Relaxed structures from a DFT study of HfCp2Me2 adsorbed on bare Cu(111)

They can include metastable forms and reference structures, such as a clean host or a free molecule. Learned potentials proposed many of the starting structures, and made any amorphous part.

A slab (C12Cu64H16Hf), relaxed in r2SCAN+rVV10 with the first 32 atoms held:
93
Lattice="10.07 0 0 -5.035 8.7209 0 0 0 27" pbc="T T F"
Cu 0 1.454 5
Cu 2.518 1.454 5
Cu 5.035 1.454 5
Cu 7.553 1.454 5
Cu -1.259 3.634 5
Cu 1.259 3.634 5
Cu 3.776 3.634 5
Cu 6.294 3.634 5
Cu -2.518 5.814 5
Cu 0 5.814 5
Cu 2.518 5.814 5
Cu 5.035 5.814 5
Cu -3.776 7.994 5
Cu -1.259 7.994 5
Cu 1.259 7.994 5
Cu 3.776 7.994 5
Cu 1.259 0.727 7.056
Cu 3.776 0.727 7.056
Cu 6.294 0.727 7.056
Cu 8.811 0.727 7.056
Cu 0 2.907 7.056
Cu 2.518 2.907 7.056
Cu 5.035 2.907 7.056
Cu 7.553 2.907 7.056
Cu -1.259 5.087 7.056
Cu 1.259 5.087 7.056
Cu 3.776 5.087 7.056
Cu 6.294 5.087 7.056
Cu -2.518 7.267 7.056
Cu 0 7.267 7.056
Cu 2.518 7.267 7.056
Cu 5.035 7.267 7.056
Cu 2.483 0.032 9.111
Cu 5 0.021 9.096
Cu 7.515 0.022 9.096
Cu 10.031 0.021 9.09
Cu 1.235 2.193 9.114
Cu 3.731 2.196 9.118
Cu 6.258 2.202 9.095
Cu 8.773 2.204 9.09
Cu -0.039 4.381 9.09
Cu 2.483 4.382 9.094
Cu 5.001 4.38 9.095
Cu 7.515 4.38 9.095
Cu -1.296 6.56 9.093
Cu 1.222 6.561 9.098
Cu 3.74 6.562 9.1
Cu 6.258 6.556 9.091
Cu -0.064 1.476 11.109
Cu 5.011 1.477 11.12
Cu 7.509 1.48 11.135
Cu -1.306 3.659 11.126
Cu 1.208 3.676 11.105
Cu 3.736 3.675 11.117
Cu 6.252 3.66 11.131
Cu -2.561 5.837 11.127
Cu -0.046 5.839 11.133
Cu 2.472 5.843 11.135
Cu 4.988 5.838 11.133
Cu -3.834 8.005 11.094
Cu -1.292 8.003 11.114
Cu 1.219 8.017 11.133
Cu 3.726 8.021 11.132
Cu 2.484 1.477 11.214
H 1.747 1.341 13.031
H -4.007 7.606 13.545
H 3.248 0.491 13.624
C 2.608 1.368 13.742
H 3.17 2.301 13.654
H 1.138 3.799 13.679
H -1.145 2.468 14.112
C 0.741 3.524 14.648
C -4.173 7.748 14.607
H 3.801 8.487 14.669
C -0.462 2.815 14.876
C 4.705 8.22 15.197
H -2.215 7.174 15.49
Hf 1.348 1.283 15.633
C -3.232 7.511 15.632
C 1.335 3.801 15.896
H 2.277 4.304 16.052
C -0.62 2.676 16.278
C 4.91 8.262 16.603
H 8.619 2.201 16.776
H 3.598 2.376 16.928
C 0.493 3.278 16.906
C -3.844 7.816 16.866
H 3.722 0.611 17
C 3.032 1.454 17.101
H 4.182 8.559 17.343
H -3.38 7.748 17.837
H 0.68 3.32 17.969
H 2.71 1.476 18.148

A slab (C12Cu64H16Hf), relaxed in r2SCAN+rVV10 with the first 32 atoms held:
93
Lattice="10.07 0 0 -5.035 8.7209 0 0 0 27" pbc="T T F"
Cu 0 1.454 5
Cu 2.518 1.454 5
Cu 5.035 1.454 5
Cu 7.553 1.454 5
Cu -1.259 3.634 5
Cu 1.259 3.634 5
Cu 3.776 3.634 5
Cu 6.294 3.634 5
Cu -2.518 5.814 5
Cu 0 5.814 5
Cu 2.518 5.814 5
Cu 5.035 5.814 5
Cu -3.776 7.994 5
Cu -1.259 7.994 5
Cu 1.259 7.994 5
Cu 3.776 7.994 5
Cu 1.259 0.727 7.056
Cu 3.776 0.727 7.056
Cu 6.294 0.727 7.056
Cu 8.811 0.727 7.056
Cu 0 2.907 7.056
Cu 2.518 2.907 7.056
Cu 5.035 2.907 7.056
Cu 7.553 2.907 7.056
Cu -1.259 5.087 7.056
Cu 1.259 5.087 7.056
Cu 3.776 5.087 7.056
Cu 6.294 5.087 7.056
Cu -2.518 7.267 7.056
Cu 0 7.267 7.056
Cu 2.518 7.267 7.056
Cu 5.035 7.267 7.056
Cu 2.478 0.021 9.094
Cu 4.997 0.022 9.099
Cu 7.519 0.02 9.095
Cu 10.034 0.02 9.096
Cu 1.222 2.198 9.09
Cu 3.739 2.201 9.096
Cu 6.256 2.202 9.1
Cu 8.774 2.2 9.101
Cu -0.041 4.388 9.116
Cu 2.484 4.383 9.089
Cu 4.997 4.384 9.094
Cu 7.516 4.379 9.1
Cu -1.29 6.561 9.106
Cu 1.219 6.561 9.107
Cu 3.742 6.562 9.094
Cu 6.255 6.564 9.091
Cu -0.037 1.47 11.123
Cu 2.474 1.48 11.136
Cu 4.983 1.485 11.138
Cu 7.497 1.472 11.124
Cu 1.231 3.649 11.098
Cu -1.317 3.651 11.132
Cu 3.733 3.659 11.135
Cu 6.234 3.662 11.125
Cu -2.579 5.845 11.114
Cu 2.49 5.838 11.116
Cu 4.99 5.841 11.136
Cu -3.822 8.019 11.135
Cu -1.314 8.037 11.121
Cu 1.216 8.036 11.12
Cu 3.734 8.019 11.127
Cu -0.043 5.853 11.162
H -0.557 6.053 13.187
H -1.781 3.571 13.291
H 1.135 5.408 13.333
H -0.223 2.683 13.438
C 0.328 5.949 13.85
C -1.111 3.03 13.988
H -3.165 5.532 14.072
H 0.686 6.958 14.072
H 8.41 2.14 14.312
H 2.279 3.345 14.361
C -2.763 5.538 15.077
H -1.704 7.489 15.161
C 1.857 3.524 15.341
Hf -0.442 4.583 15.459
C -1.986 6.568 15.649
H 0.735 1.648 15.738
H 2.551 5.585 15.802
H 6.645 3.574 15.883
C 7.176 4.502 16.031
C 1.034 2.633 16.062
C 1.991 4.711 16.097
C -1.62 6.167 16.956
C -2.191 4.888 17.194
C 0.642 3.272 17.262
C 1.24 4.561 17.284
H -1.033 6.741 17.655
H 0.019 2.846 18.033
H -2.11 4.318 18.107
H 1.146 5.289 18.074

A slab (C12Cu64H16Hf), relaxed in r2SCAN+rVV10 with the first 32 atoms held:
93
Lattice="10.07 0 0 -5.035 8.7209 0 0 0 27" pbc="T T F"
Cu 0 1.454 5
Cu 2.518 1.454 5
Cu 5.035 1.454 5
Cu 7.553 1.454 5
Cu -1.259 3.634 5
Cu 1.259 3.634 5
Cu 3.776 3.634 5
Cu 6.294 3.634 5
Cu -2.518 5.814 5
Cu 0 5.814 5
Cu 2.518 5.814 5
Cu 5.035 5.814 5
Cu -3.776 7.994 5
Cu -1.259 7.994 5
Cu 1.259 7.994 5
Cu 3.776 7.994 5
Cu 1.259 0.727 7.056
Cu 3.776 0.727 7.056
Cu 6.294 0.727 7.056
Cu 8.811 0.727 7.056
Cu 0 2.907 7.056
Cu 2.518 2.907 7.056
Cu 5.035 2.907 7.056
Cu 7.553 2.907 7.056
Cu -1.259 5.087 7.056
Cu 1.259 5.087 7.056
Cu 3.776 5.087 7.056
Cu 6.294 5.087 7.056
Cu -2.518 7.267 7.056
Cu 0 7.267 7.056
Cu 2.518 7.267 7.056
Cu 5.035 7.267 7.056
Cu 2.481 0.018 9.091
Cu 4.994 0.018 9.088
Cu 7.514 0.021 9.094
Cu 10.033 0.02 9.096
Cu 1.221 2.199 9.096
Cu 3.738 2.2 9.099
Cu 6.256 2.199 9.093
Cu 8.773 2.201 9.099
Cu -0.039 4.381 9.094
Cu 2.483 4.384 9.111
Cu 4.994 4.381 9.108
Cu 7.516 4.381 9.093
Cu -1.298 6.563 9.089
Cu 1.222 6.56 9.099
Cu 3.738 6.557 9.11
Cu 6.254 6.56 9.102
Cu -0.049 1.48 11.136
Cu 2.465 1.468 11.12
Cu 4.991 1.468 11.12
Cu 7.505 1.479 11.136
Cu 3.731 3.637 11.138
Cu -1.307 3.66 11.136
Cu 1.197 3.652 11.114
Cu 6.261 3.65 11.114
Cu -2.558 5.84 11.124
Cu -0.062 5.841 11.12
Cu 4.999 5.843 11.143
Cu 2.451 5.852 11.14
Cu -3.821 8.023 11.126
Cu -1.307 8.018 11.13
Cu 1.203 8.03 11.12
Cu 3.728 8.036 11.114
H 1.845 3.567 13.86
C 4.048 3.914 13.903
C 2.675 4.259 13.874
C 4.801 5.117 13.917
C 2.579 5.68 13.866
C 3.897 6.205 13.884
H 1.666 6.258 13.854
H 4.162 7.251 13.911
H 4.452 2.914 13.955
H 5.876 5.189 13.99
H 0.382 5.653 15.954
Hf 3.482 5.048 16.114
H 5.999 3.795 16.237
H 5.5 6.995 16.229
H 1.032 3.061 16.253
H 3.979 7.848 16.47
H 4.809 2.559 16.627
C 1.059 5.25 16.691
C 4.523 6.93 16.722
C 5.063 3.615 16.777
C 1.405 3.882 16.846
C 1.749 5.987 17.678
H 5.265 3.742 17.847
H 4.693 6.951 17.804
H 1.717 7.058 17.81
C 2.299 3.781 17.936
H 2.752 2.873 18.301
C 2.518 5.08 18.442
H 3.182 5.34 19.252

A slab (C12Cu64H16Hf), relaxed in r2SCAN+rVV10 with the first 32 atoms held:
93
Lattice="10.07 0 0 -5.035 8.7209 0 0 0 27" pbc="T T F"
Cu 0 1.454 5
Cu 2.518 1.454 5
Cu 5.035 1.454 5
Cu 7.553 1.454 5
Cu -1.259 3.634 5
Cu 1.259 3.634 5
Cu 3.776 3.634 5
Cu 6.294 3.634 5
Cu -2.518 5.814 5
Cu 0 5.814 5
Cu 2.518 5.814 5
Cu 5.035 5.814 5
Cu -3.776 7.994 5
Cu -1.259 7.994 5
Cu 1.259 7.994 5
Cu 3.776 7.994 5
Cu 1.259 0.727 7.056
Cu 3.776 0.727 7.056
Cu 6.294 0.727 7.056
Cu 8.811 0.727 7.056
Cu 0 2.907 7.056
Cu 2.518 2.907 7.056
Cu 5.035 2.907 7.056
Cu 7.553 2.907 7.056
Cu -1.259 5.087 7.056
Cu 1.259 5.087 7.056
Cu 3.776 5.087 7.056
Cu 6.294 5.087 7.056
Cu -2.518 7.267 7.056
Cu 0 7.267 7.056
Cu 2.518 7.267 7.056
Cu 5.035 7.267 7.056
Cu 2.485 0.021 9.102
Cu 4.998 0.022 9.102
Cu 7.517 0.022 9.093
Cu 10.029 0.024 9.089
Cu 1.219 2.203 9.097
Cu 3.739 2.201 9.101
Cu 6.261 2.199 9.093
Cu 8.775 2.2 9.093
Cu -0.036 4.38 9.091
Cu 2.479 4.382 9.097
Cu 4.998 4.382 9.1
Cu 7.515 4.383 9.104
Cu -1.303 6.565 9.117
Cu 1.224 6.562 9.09
Cu 3.737 6.564 9.095
Cu 6.26 6.557 9.104
Cu -0.049 1.48 11.135
Cu 2.463 1.495 11.123
Cu 4.996 1.491 11.122
Cu 7.51 1.478 11.13
Cu -1.294 3.647 11.119
Cu 6.24 3.648 11.12
Cu 1.212 3.662 11.137
Cu 3.724 3.664 11.134
Cu -0.031 5.833 11.111
Cu 2.47 5.841 11.137
Cu 4.971 5.84 11.12
Cu -3.839 8.032 11.1
Cu -1.297 8.034 11.145
Cu 1.228 8.018 11.12
Cu 3.729 8.023 11.134
Cu -2.57 5.828 11.155
H -2.096 5.507 13.204
H -0.75 7.909 13.252
H 2.768 0.151 13.413
H 6.33 6.25 13.374
C -2.956 5.673 13.887
C -1.377 8.506 13.945
H 0.52 5.84 14.008
H 6.703 4.688 14.124
H 4.254 0.657 14.229
H -4.755 8.386 14.411
C 0.161 5.9 15.029
H -1.009 4.024 15.24
C -4.321 8.192 15.384
Hf -2.08 7.011 15.462
H 1.943 1.288 15.738
C -0.652 4.944 15.675
H 0.975 7.85 15.719
H 4.957 6.174 15.879
C 0.396 6.963 15.929
C 1.6 0.323 16.078
C 5.569 7.02 16.153
C -0.935 5.42 16.977
C -0.28 6.671 17.136
C -3.716 7.14 17.323
C -3.052 8.395 17.275
H -1.524 4.912 17.725
H 2.644 0.072 18.029
H -0.286 7.281 18.025
H -3.646 6.415 18.118

A slab (C12Cu64H16Hf), relaxed in rev-vdW-DF2 with the first 32 atoms held:
93
Lattice="10.204 0 0 -5.102 8.8369 0 0 0 27.3591" pbc="T T F"
Cu 0 1.473 5.066
Cu 2.551 1.473 5.066
Cu 5.102 1.473 5.066
Cu 7.653 1.473 5.066
Cu -1.276 3.682 5.066
Cu 1.276 3.682 5.066
Cu 3.826 3.682 5.066
Cu 6.378 3.682 5.066
Cu -2.551 5.891 5.066
Cu 0 5.891 5.066
Cu 2.551 5.891 5.066
Cu 5.102 5.891 5.066
Cu -3.826 8.1 5.066
Cu -1.276 8.1 5.066
Cu 1.276 8.1 5.066
Cu 3.826 8.1 5.066
Cu 1.276 0.737 7.15
Cu 3.826 0.737 7.15
Cu 6.378 0.737 7.15
Cu 8.928 0.737 7.15
Cu 0 2.946 7.15
Cu 2.551 2.946 7.15
Cu 5.102 2.946 7.15
Cu 7.653 2.946 7.15
Cu -1.276 5.155 7.15
Cu 1.276 5.155 7.15
Cu 3.826 5.155 7.15
Cu 6.378 5.155 7.15
Cu -2.551 7.364 7.15
Cu 0 7.364 7.15
Cu 2.552 7.364 7.15
Cu 5.102 7.364 7.15
Cu 2.519 0.032 9.23
Cu 5.069 0.021 9.216
Cu 7.617 0.022 9.216
Cu 10.168 0.02 9.209
Cu 1.251 2.223 9.226
Cu 3.786 2.226 9.234
Cu 6.344 2.231 9.215
Cu 8.892 2.232 9.208
Cu -0.039 4.441 9.207
Cu 2.52 4.44 9.211
Cu 5.071 4.439 9.214
Cu 7.617 4.44 9.214
Cu -1.311 6.649 9.213
Cu 1.241 6.649 9.216
Cu 3.793 6.649 9.217
Cu 6.344 6.644 9.21
Cu 1.227 3.725 11.241
Cu -3.875 8.116 11.248
Cu -0.059 1.496 11.255
Cu 2.517 1.501 11.347
Cu 5.077 1.496 11.272
Cu 7.613 1.499 11.285
Cu -1.32 3.708 11.272
Cu 3.792 3.722 11.266
Cu 6.339 3.708 11.282
Cu -2.591 5.915 11.28
Cu -0.044 5.919 11.279
Cu 2.509 5.921 11.281
Cu 5.061 5.917 11.282
Cu -1.309 8.116 11.27
Cu 1.238 8.125 11.283
Cu 3.781 8.126 11.278
H 1.762 1.622 13.239
H 1.071 4.084 13.784
H -4.213 8.088 13.797
H 3.165 0.69 13.946
H 3.204 2.506 13.921
C 2.57 1.613 14.019
H -1.285 3.053 14.574
H 8.819 0.394 14.675
C 0.767 3.907 14.817
C -4.47 8.276 14.84
C -0.471 3.353 15.232
C 9.642 0.051 15.3
Hf 1.248 1.663 15.877
H -2.675 7.519 15.935
C 1.541 4.182 15.97
H 2.553 4.582 15.978
C -3.666 7.967 15.964
C 9.705 0.103 16.723
C -0.466 3.303 16.655
C 0.777 3.816 17.108
C -4.367 8.369 17.129
H 3.521 0.738 17.284
H 3.555 2.523 17.267
H -1.281 2.958 17.285
H 8.932 0.49 17.383
C 2.902 1.644 17.402
H 1.098 3.896 18.143
H -4.011 8.274 18.152
H 2.56 1.661 18.451

A slab (C12Cu64H16Hf), relaxed in vdW-DF2 with the first 32 atoms held:
93
Lattice="10.6168 0 0 -5.3084 9.1944 0 0 0 28.4661" pbc="T T F"
Cu 0 1.533 5.271
Cu 2.655 1.533 5.271
Cu 5.308 1.533 5.271
Cu 7.963 1.533 5.271
Cu -1.327 3.831 5.271
Cu 1.327 3.831 5.271
Cu 3.981 3.831 5.271
Cu 6.636 3.831 5.271
Cu -2.655 6.13 5.271
Cu 0 6.13 5.271
Cu 2.655 6.13 5.271
Cu 5.308 6.13 5.271
Cu -3.981 8.428 5.271
Cu -1.327 8.428 5.271
Cu 1.327 8.428 5.271
Cu 3.981 8.428 5.271
Cu 1.327 0.766 7.439
Cu 3.981 0.766 7.439
Cu 6.636 0.766 7.439
Cu 9.289 0.766 7.439
Cu 0 3.065 7.439
Cu 2.655 3.065 7.439
Cu 5.308 3.065 7.439
Cu 7.963 3.065 7.439
Cu -1.327 5.363 7.439
Cu 1.327 5.363 7.439
Cu 3.981 5.363 7.439
Cu 6.636 5.363 7.439
Cu -2.655 7.662 7.439
Cu 0 7.662 7.439
Cu 2.655 7.662 7.439
Cu 5.308 7.662 7.439
Cu 2.633 0.016 9.591
Cu 5.285 0.014 9.59
Cu 7.936 0.014 9.587
Cu 10.591 0.012 9.581
Cu 1.307 2.31 9.587
Cu 3.957 2.312 9.596
Cu 6.611 2.313 9.588
Cu 9.263 2.313 9.581
Cu -0.026 4.613 9.583
Cu 2.633 4.613 9.585
Cu 5.286 4.61 9.588
Cu 7.937 4.611 9.588
Cu -1.351 6.909 9.588
Cu 1.303 6.91 9.59
Cu 3.957 6.909 9.588
Cu 6.612 6.905 9.585
Cu -0.031 1.546 11.722
Cu 5.291 1.546 11.745
Cu 7.939 1.546 11.744
Cu -1.354 3.844 11.736
Cu 3.959 3.85 11.741
Cu 6.612 3.844 11.748
Cu 1.301 3.85 11.72
Cu -2.678 6.142 11.746
Cu -0.025 6.144 11.745
Cu 2.63 6.144 11.746
Cu 5.284 6.143 11.745
Cu -4.008 8.437 11.721
Cu -1.349 8.437 11.742
Cu 1.304 8.442 11.748
Cu 3.953 8.442 11.736
Cu 2.632 1.546 11.755
H 2.357 1.547 14.179
H 1.184 4.038 14.518
H -4.239 8.312 14.55
H 9.266 0.28 14.754
H -1.304 3.045 14.795
C 2.705 1.538 15.225
H 3.305 0.63 15.358
H 3.36 2.407 15.354
C 0.658 3.894 15.451
C -4.776 8.502 15.467
C -0.65 3.354 15.598
C 4.569 9.131 15.576
Hf 0.903 1.596 16.643
C 1.161 4.194 16.745
C -4.326 8.183 16.777
C -0.96 3.334 16.992
H 2.139 4.594 16.966
H -3.383 7.723 17.027
C 4.227 9.186 16.961
H 8.619 0.385 17.372
H 8.728 3.007 17.43
C 0.16 3.857 17.697
C 5.291 8.598 17.7
H 2.722 0.651 18.631
C 2.108 1.557 18.58
H 2.78 2.422 18.629
H 0.242 3.965 18.767
H 5.339 8.497 18.772
H 1.491 1.579 19.486
